Relaxed structures: Pnnm RuP2(010) on R-3m SrZrN2(10-14)

5 cells of RuP2(010) on 3 of SrZrN2(10-14), with [102] along [3-2-1-1]; the film is strained by +2.1% and −5.0% in the plane and +1.0% along its normal. The learned potential PET-MAD placed the film on the substrate, for up to three pairs of terminations. DFT then relaxed up to 6 Å on each side of the interface, with the rest of the substrate held and the rest of the film rigid, and the same atoms of each slab alone.

The interface (60 N, 80 P, 40 Ru, 30 Sr and 30 Zr atoms), relaxed in r2SCAN+rVV10:
240
Lattice="3.3697 7.0762 0 -6.7395 7.0762 0 0 0 60.48" pbc="T T F"
Sr -5.055 6.736 6.717
Sr -1.685 6.736 6.717
Sr 1.685 6.736 6.717
N -0.008 1.75 6.939
N -3.377 8.826 6.939
N -0.008 8.826 6.939
Zr -1.683 3.191 7.148
Zr -5.053 10.267 7.148
Zr -1.683 10.267 7.148
N -3.376 4.767 7.157
N -0.006 4.767 7.157
N -3.376 11.843 7.157
N -1.687 3.311 9.227
N -5.057 10.387 9.227
N -1.687 10.387 9.227
Zr -3.371 4.92 9.349
Zr -0.001 4.92 9.349
Zr -3.371 11.996 9.349
Sr 0.001 1.275 9.388
Sr -3.368 8.351 9.388
Sr 0.001 8.351 9.388
N -5.056 6.377 9.512
N -1.687 6.377 9.512
N 1.683 6.377 9.512
N -3.37 4.934 11.643
N 0 4.934 11.643
N -3.37 12.01 11.643
Sr -1.685 2.919 11.804
Zr -5.055 6.458 11.804
Zr -1.685 6.457 11.804
Zr 1.685 6.457 11.804
Sr -5.055 9.995 11.804
Sr -1.685 9.995 11.804
N 0 0.905 11.966
N -3.37 7.981 11.966
N 0 7.981 11.966
N -5.055 6.538 14.08
N -1.685 6.538 14.08
N 1.685 6.538 14.08
Zr 0 0.986 14.242
Sr -3.37 4.524 14.242
Sr 0 4.524 14.242
Zr -3.37 8.062 14.242
Zr 0 8.062 14.242
Sr -3.37 11.6 14.242
N -1.685 2.51 14.403
N -5.055 9.586 14.403
N -1.685 9.586 14.403
N 0 1.067 16.518
N -3.37 8.143 16.518
N 0 8.143 16.518
Zr -1.685 2.591 16.679
Sr -5.055 6.129 16.679
Sr -1.685 6.129 16.679
Sr 1.685 6.129 16.679
Zr -5.055 9.667 16.679
Zr -1.685 9.667 16.679
N -3.37 4.115 16.841
N 0 4.115 16.841
N -3.37 11.191 16.841
N -1.685 2.671 18.955
N -5.055 9.748 18.955
N -1.685 9.748 18.955
Sr 0 0.657 19.117
Zr -3.37 4.195 19.117
Zr 0 4.195 19.117
Sr -3.37 7.734 19.117
Sr 0 7.734 19.117
Zr -3.37 11.272 19.117
N -5.055 5.719 19.278
N -1.685 5.719 19.278
N 1.685 5.719 19.278
N -3.37 4.276 21.393
N 0 4.276 21.393
N -3.37 11.352 21.393
Sr -1.685 2.262 21.554
Zr -5.055 5.8 21.554
Zr -1.685 5.8 21.554
Zr 1.685 5.8 21.554
Sr -5.055 9.338 21.554
Sr -1.685 9.338 21.554
N 0 0.248 21.715
N -3.37 7.324 21.715
N 0 7.324 21.715
N -5.055 5.881 23.83
N -1.685 5.881 23.83
N 1.685 5.881 23.83
Zr 0 0.329 23.992
Sr -3.37 3.867 23.992
Sr 0 3.867 23.992
Zr -3.37 7.405 23.992
Zr 0 7.405 23.992
Sr -3.37 10.943 23.992
N -1.685 1.853 24.153
N -5.055 8.929 24.153
N -1.685 8.929 24.153
N -3.392 7.472 26.241
N 0.023 0.405 26.294
N 0.018 7.502 26.262
Zr -1.671 1.908 26.409
Sr 1.692 5.51 26.394
Zr -5.072 8.937 26.408
Sr -5.022 5.531 26.497
Sr -1.69 5.534 26.461
Zr -1.691 8.971 26.469
N 0.005 3.458 26.551
N -3.335 10.579 26.585
N 0.025 10.557 26.654
N -1.663 2.013 28.632
N -5.005 9.114 28.584
N -1.769 9.093 28.558
Zr 0.063 3.638 28.709
Zr -3.48 10.513 28.682
Zr -3.196 3.439 28.786
N 1.736 4.998 28.781
N -1.706 4.958 28.893
Sr -0.017 7.188 29.004
Sr -0.06 0.121 29.093
Sr -3.342 7.188 29.417
N -1.552 12.014 29.659
P -1.796 11.905 31.272
P 0.42 3.379 31.545
P -0.84 9.156 31.485
P -0.141 6.225 31.668
P -5.6 7.631 31.67
Ru -0.861 1.618 32.429
Ru -1.498 4.466 32.407
Ru -2.116 7.311 32.402
Ru -2.87 10.078 32.359
Ru -3.625 12.901 32.415
P -3.523 5.413 32.896
P -4.103 8.216 33.127
P 0.538 9.661 33.109
P -4.84 11.009 33.078
P 1.23 6.829 33.187
P -0.149 1.844 34.528
P -0.833 4.688 34.524
P -1.492 7.511 34.54
P -2.175 10.343 34.489
P -2.863 13.17 34.509
Ru -4.3 5.127 35.231
Ru 1.111 3.702 35.287
Ru 0.451 6.553 35.331
Ru -4.933 7.969 35.296
Ru -0.23 9.386 35.3
P -2.345 4.173 36.041
P -3.007 6.97 36.045
P -3.67 9.822 36.041
P 2.385 5.559 36.056
P 1.709 8.407 36.059
P 0.375 3.456 37.494
P -0.299 6.286 37.494
P -5.69 7.701 37.494
P -0.973 9.117 37.494
P -1.647 11.947 37.494
Ru -0.9 1.594 38.258
Ru -1.574 4.425 38.258
Ru -2.248 7.255 38.258
Ru -2.922 10.086 38.258
Ru -3.596 12.916 38.258
P 1.866 3.971 39.02
P -3.526 5.386 39.02
P 1.192 6.801 39.02
P -4.199 8.216 39.02
P 0.518 9.632 39.02
P -0.153 1.844 40.467
P -0.827 4.674 40.467
P -1.501 7.505 40.467
P -2.175 10.335 40.467
P -2.849 13.166 40.467
Ru 1.121 3.712 41.231
Ru -4.27 5.127 41.231
Ru 0.448 6.543 41.231
Ru -4.944 7.958 41.231
Ru -0.226 9.373 41.231
P -2.319 4.165 41.994
P 2.399 5.58 41.994
P -2.993 6.995 41.994
P 1.725 8.41 41.994
P -3.667 9.826 41.994
P 0.375 3.456 43.442
P -0.299 6.286 43.442
P -5.69 7.701 43.442
P -0.973 9.117 43.442
P -1.647 11.947 43.442
Ru -0.9 1.594 44.206
Ru -1.574 4.425 44.206
Ru -2.248 7.255 44.206
Ru -2.922 10.086 44.206
Ru -3.596 12.916 44.206
P 1.866 3.971 44.969
P -3.526 5.386 44.969
P 1.192 6.801 44.969
P -4.199 8.216 44.969
P 0.518 9.632 44.969
P -0.153 1.844 46.416
P -0.827 4.674 46.416
P -1.501 7.505 46.416
P -2.175 10.335 46.416
P -2.849 13.166 46.416
Ru 1.121 3.712 47.18
Ru -4.27 5.127 47.18
Ru 0.448 6.543 47.18
Ru -4.944 7.958 47.18
Ru -0.226 9.373 47.18
P -2.319 4.165 47.943
P 2.399 5.58 47.943
P -2.993 6.995 47.943
P 1.725 8.41 47.943
P -3.667 9.826 47.943
P 0.378 3.45 49.408
P -0.296 6.28 49.408
P -5.688 7.696 49.408
P -0.97 9.111 49.408
P -1.644 11.941 49.408
Ru -0.896 1.598 50.132
Ru -1.57 4.429 50.132
Ru -2.244 7.259 50.132
Ru -2.917 10.09 50.132
Ru -3.591 12.92 50.132
P 1.885 3.97 50.948
P -3.507 5.385 50.948
P 1.211 6.8 50.948
P -4.181 8.215 50.948
P 0.537 9.63 50.948
P -0.132 1.861 52.337
P -0.806 4.692 52.337
P -1.48 7.522 52.337
P -2.154 10.353 52.337
P -2.828 13.183 52.337
Ru 1.142 3.731 53.044
Ru -4.25 5.146 53.044
Ru 0.468 6.561 53.044
Ru -4.924 7.976 53.044
Ru -0.206 9.392 53.044
P -2.266 4.143 53.869
P 2.452 5.558 53.869
P -2.94 6.973 53.869
P 1.778 8.388 53.869
P -3.614 9.804 53.869

The strained slab of Pnnm RuP2(010) alone (80 P and 40 Ru atoms), relaxed in r2SCAN+rVV10:
120
Lattice="3.3697 7.0762 0 -6.7395 7.0762 0 0 0 35.84" pbc="T T F"
P 0.494 3.428 6.688
P -0.18 6.258 6.688
P -5.572 7.673 6.688
P -0.854 9.089 6.688
P -1.528 11.919 6.688
Ru -0.786 1.616 7.634
Ru -1.46 4.447 7.634
Ru -2.134 7.277 7.634
Ru -2.808 10.108 7.634
Ru -3.482 12.938 7.634
P -3.464 5.385 8.265
P 1.254 6.801 8.266
P -4.138 8.216 8.266
P 0.58 9.631 8.266
P -4.812 11.046 8.266
P -0.104 1.85 9.715
P -0.778 4.68 9.715
P -1.452 7.511 9.715
P -2.126 10.341 9.715
P -2.799 13.172 9.715
Ru 1.167 3.713 10.492
Ru -4.225 5.128 10.492
Ru 0.493 6.544 10.492
Ru -4.899 7.959 10.492
Ru -0.181 9.374 10.492
P -2.282 4.146 11.246
P 2.436 5.561 11.246
P -2.956 6.976 11.246
P 1.762 8.392 11.246
P -3.63 9.807 11.246
P 0.426 3.448 12.694
P -0.248 6.278 12.694
P -5.639 7.694 12.694
P -0.922 9.109 12.694
P -1.596 11.939 12.694
Ru -0.849 1.587 13.458
Ru -1.523 4.417 13.458
Ru -2.197 7.248 13.458
Ru -2.87 10.078 13.458
Ru -3.544 12.909 13.458
P -3.475 5.378 14.221
P 1.243 6.793 14.221
P -4.148 8.209 14.221
P 0.569 9.624 14.221
P -4.822 11.039 14.221
P -0.102 1.836 15.668
P -0.776 4.667 15.668
P -1.45 7.497 15.668
P -2.124 10.328 15.668
P -2.798 13.158 15.668
Ru 1.173 3.704 16.432
Ru -4.219 5.12 16.432
Ru 0.499 6.535 16.432
Ru -4.893 7.95 16.432
Ru -0.175 9.365 16.432
P -2.268 4.157 17.195
P 2.45 5.572 17.195
P -2.942 6.988 17.195
P 1.776 8.403 17.195
P -3.616 9.818 17.195
P 0.426 3.448 18.642
P -0.248 6.278 18.642
P -5.639 7.694 18.642
P -0.922 9.109 18.642
P -1.596 11.939 18.642
Ru -0.849 1.587 19.406
Ru -1.523 4.417 19.406
Ru -2.197 7.248 19.406
Ru -2.87 10.078 19.406
Ru -3.544 12.909 19.406
P -3.475 5.378 20.169
P 1.243 6.793 20.169
P -4.148 8.209 20.169
P 0.569 9.624 20.169
P -4.822 11.039 20.169
P -0.102 1.836 21.616
P -0.776 4.667 21.616
P -1.45 7.497 21.616
P -2.124 10.328 21.616
P -2.798 13.158 21.616
Ru 1.173 3.704 22.38
Ru -4.219 5.12 22.38
Ru 0.499 6.535 22.38
Ru -4.893 7.95 22.38
Ru -0.175 9.365 22.38
P -2.268 4.157 23.143
P 2.45 5.572 23.143
P -2.942 6.988 23.143
P 1.776 8.403 23.143
P -3.616 9.818 23.143
P 0.429 3.442 24.608
P -0.245 6.273 24.608
P -5.636 7.688 24.608
P -0.919 9.103 24.608
P -1.593 11.934 24.608
Ru -0.845 1.591 25.332
Ru -1.518 4.421 25.332
Ru -2.192 7.252 25.332
Ru -2.866 10.082 25.332
Ru -3.54 12.912 25.332
P -3.455 5.377 26.148
P 1.262 6.792 26.148
P -4.129 8.208 26.148
P 0.588 9.623 26.148
P -4.803 11.038 26.148
P -0.081 1.854 27.537
P -0.755 4.684 27.537
P -1.429 7.515 27.537
P -2.103 10.345 27.537
P -2.777 13.176 27.537
Ru 1.193 3.723 28.244
Ru -4.199 5.138 28.244
Ru 0.519 6.553 28.244
Ru -4.873 7.969 28.244
Ru -0.155 9.384 28.244
P -2.215 4.135 29.069
P 2.503 5.55 29.069
P -2.889 6.965 29.069
P 1.829 8.381 29.069
P -3.563 9.796 29.069
